Relaxed surfaces of NdPa4O10 (R-3m)

Miller indices refer to the conventional cell with roughly a = 3.9 Å, c = 47.4 Å. A slab's termination, or an adsorbate's site, needn't be the most stable one. Unless it was free, the lattice is the bulk crystal's, which may come from another functional.

A (01-15) slab (4 Nd, 40 O and 16 Pa atoms, net moment 12 μB), relaxed in r2SCAN:
60
Lattice="3.8776 0 0 1.9388 16.7273 0 0 0 26.7045" pbc="T T F"
O 3.879 8.65 7.767
O 1.943 12.486 7.824
O 3.87 15.662 7.849
O 3.878 2.194 7.877
O 1.94 5.492 7.865
Pa 1.935 1.078 8.631
Pa 3.878 4.433 8.63
Pa 1.94 7.785 8.593
Nd 3.88 11.137 8.602
Pa 1.94 14.46 8.622
O 1.94 9.879 9.315
O 1.942 3.303 9.473
O 3.879 6.6 9.454
O 3.884 13.494 9.494
O 5.803 16.71 9.478
O 1.94 7.639 10.912
O 1.94 1.08 10.995
O 3.868 4.406 10.983
O 3.877 11.254 10.974
O 1.941 14.49 10.994
Nd 1.939 9.985 11.748
Pa 1.933 3.307 11.774
Pa 3.879 6.672 11.768
Pa 3.88 13.315 11.753
Pa 1.942 16.676 11.775
O 1.938 5.499 12.545
O 3.878 8.72 12.5
O 3.879 2.179 12.566
O 1.942 12.345 12.608
O 3.877 15.57 12.565
O 1.94 3.278 14.14
O 3.874 6.503 14.096
O 1.937 16.669 14.138
O 1.938 10.128 14.204
O 3.879 13.349 14.159
Pa 3.875 2.172 14.93
Pa 1.938 12.176 14.936
Pa 3.883 15.542 14.93
Pa 1.937 5.534 14.952
Nd 3.877 8.863 14.957
O 1.937 1.041 15.709
O 3.875 4.358 15.711
O 1.939 7.594 15.731
O 1.948 14.442 15.721
O 3.876 11.209 15.793
O 3.89 2.138 17.227
O 1.933 5.354 17.21
O 3.874 15.545 17.231
O 1.937 12.248 17.251
O 3.876 8.969 17.389
Pa 1.943 1.043 18.074
Pa 3.876 4.388 18.083
Nd 1.937 7.711 18.103
Pa 3.876 11.063 18.112
Pa 1.938 14.415 18.074
O 3.876 13.356 18.84
O 1.938 16.654 18.827
O 1.947 3.186 18.855
O 3.873 6.362 18.88
O 1.937 10.198 18.938

A (0001) slab (1 Nd, 10 O and 4 Pa atoms, net moment 3 μB), relaxed in r2SCAN with the first 5 atoms held:
15
Lattice="3.8776 0 0 -1.9388 3.3581 0 0 0 29.7411" pbc="T T F"
O 0 0 12.709
O 0 2.239 14.275
Pa 0 0 14.887
O 1.939 1.119 15.735
O 0 0 17.277
O 0 0 7.841
Pa 1.939 1.119 8.606
O 0 2.239 9.249
O 1.939 1.119 10.782
Nd 0 2.239 11.726
Pa 1.939 1.119 18.043
O 0 2.239 18.834
O 1.939 1.119 20.363
Pa 0 2.239 21.176
O 0 0 21.935

A (01-18) slab (4 Nd, 40 O and 16 Pa atoms, net moment 12 μB), relaxed in r2SCAN with the first 24 atoms held:
60
Lattice="3.8776 0 0 0 18.1292 0 0 0 27.8598" pbc="T T F"
Nd 1.939 3.201 11.928
O 1.939 16.757 11.905
O 1.939 7.774 11.951
O 0 1.812 12.426
Pa 0 6.484 12.506
O 0 11.034 12.516
Pa 1.939 9.786 13.094
O 1.939 14.31 13.09
O 1.939 5.398 13.176
O 0 17.474 13.6
O 0 8.562 13.686
Pa 0 13.086 13.681
O 1.939 2.931 14.349
O 1.939 11.839 14.26
Pa 1.939 16.389 14.27
Nd 0 1.542 14.848
O 0 15.098 14.825
O 0 6.115 14.871
O 1.939 0.153 15.346
Pa 1.939 4.825 15.425
O 1.939 9.375 15.435
Pa 0 8.128 16.014
O 0 12.652 16.009
O 0 3.739 16.096
O 0 2.77 7.8
Pa 1.939 1.734 8.543
O 1.939 6.374 8.473
Nd 0 4.949 9.005
O 0 9.479 9.041
O 0 0.453 9.063
O 1.939 3.591 9.564
Pa 1.939 8.172 9.615
O 1.939 12.664 9.639
Pa 0 11.439 10.192
O 0 15.846 10.246
O 0 7.081 10.293
O 1.939 1.053 10.692
O 1.939 10.21 10.831
Pa 1.939 14.713 10.782
Pa 0 18.016 11.248
O 0 4.622 11.377
O 0 13.46 11.422
O 1.939 15.868 16.46
O 1.939 6.889 16.612
Pa 1.939 11.5 16.737
O 0 1.222 17.242
O 0 10.167 17.214
Pa 0 14.768 17.162
O 1.939 4.444 17.726
O 1.939 13.523 17.712
Nd 1.939 18.005 17.739
Pa 0 3.128 18.346
O 0 7.699 18.288
O 0 16.566 18.293
Pa 1.939 6.387 18.928
O 1.939 10.793 18.948
O 1.939 2.117 19.005
Pa 0 9.597 19.41
O 0 5.235 19.495
O 1.939 8.344 20.082

A (0 1 -1 11) slab (4 Nd, 40 O and 16 Pa atoms, net moment 12 μB), relaxed in r2SCAN:
60
Lattice="3.8776 0 0 1.9388 20.0021 0 0 0 26.5702" pbc="T T F"
O 1.937 15.41 7.823
O 3.878 7.126 8.436
Pa 3.877 14.276 8.396
O 1.939 12.92 8.69
Pa 1.938 5.802 8.932
O 3.876 18.806 9.015
O 3.873 4.559 9.216
Nd 1.937 17.327 9.366
O 1.939 10.04 9.483
O 3.876 15.933 9.714
Pa 3.878 8.869 9.87
O 3.879 1.692 10.051
O 1.941 7.489 10.334
Pa 1.938 0.39 10.415
O 3.877 13.287 10.398
Pa 1.939 12.051 10.754
O 1.939 4.921 11.031
O 1.936 19.203 10.958
O 3.878 10.761 11.225
Pa 3.87 3.565 11.297
O 1.939 16.639 11.694
O 1.942 2.337 11.837
Nd 3.877 15.206 12.033
O 3.877 8.112 12.075
O 1.939 13.735 12.215
Pa 1.941 6.747 12.548
O 3.876 19.732 12.655
O 3.876 5.496 12.894
O 1.939 11.119 13
Pa 1.936 18.339 13.058
Pa 3.88 9.991 13.512
O 3.878 17.211 13.57
O 3.879 2.832 13.676
O 1.94 8.598 13.915
Pa 1.937 1.581 14.022
O 3.878 14.595 14.355
O 3.878 0.215 14.495
Nd 1.939 13.124 14.537
O 1.935 5.99 14.733
O 3.878 11.691 14.876
Pa 3.885 4.762 15.273
O 1.939 17.569 15.345
O 1.939 3.407 15.539
O 3.88 9.127 15.612
Pa 3.878 16.279 15.817
O 1.936 0.839 16.236
Pa 1.94 7.937 16.155
O 1.939 15.042 16.172
O 3.876 6.636 16.519
Pa 1.938 19.461 16.7
O 1.94 12.397 16.856
O 3.877 18.29 17.087
Nd 3.879 11.003 17.205
O 3.882 3.769 17.354
Pa 1.94 2.526 17.638
O 1.941 9.524 17.555
O 3.878 15.41 17.88
O 3.877 1.201 18.134
Pa 1.939 14.054 18.174
O 3.879 12.92 18.747
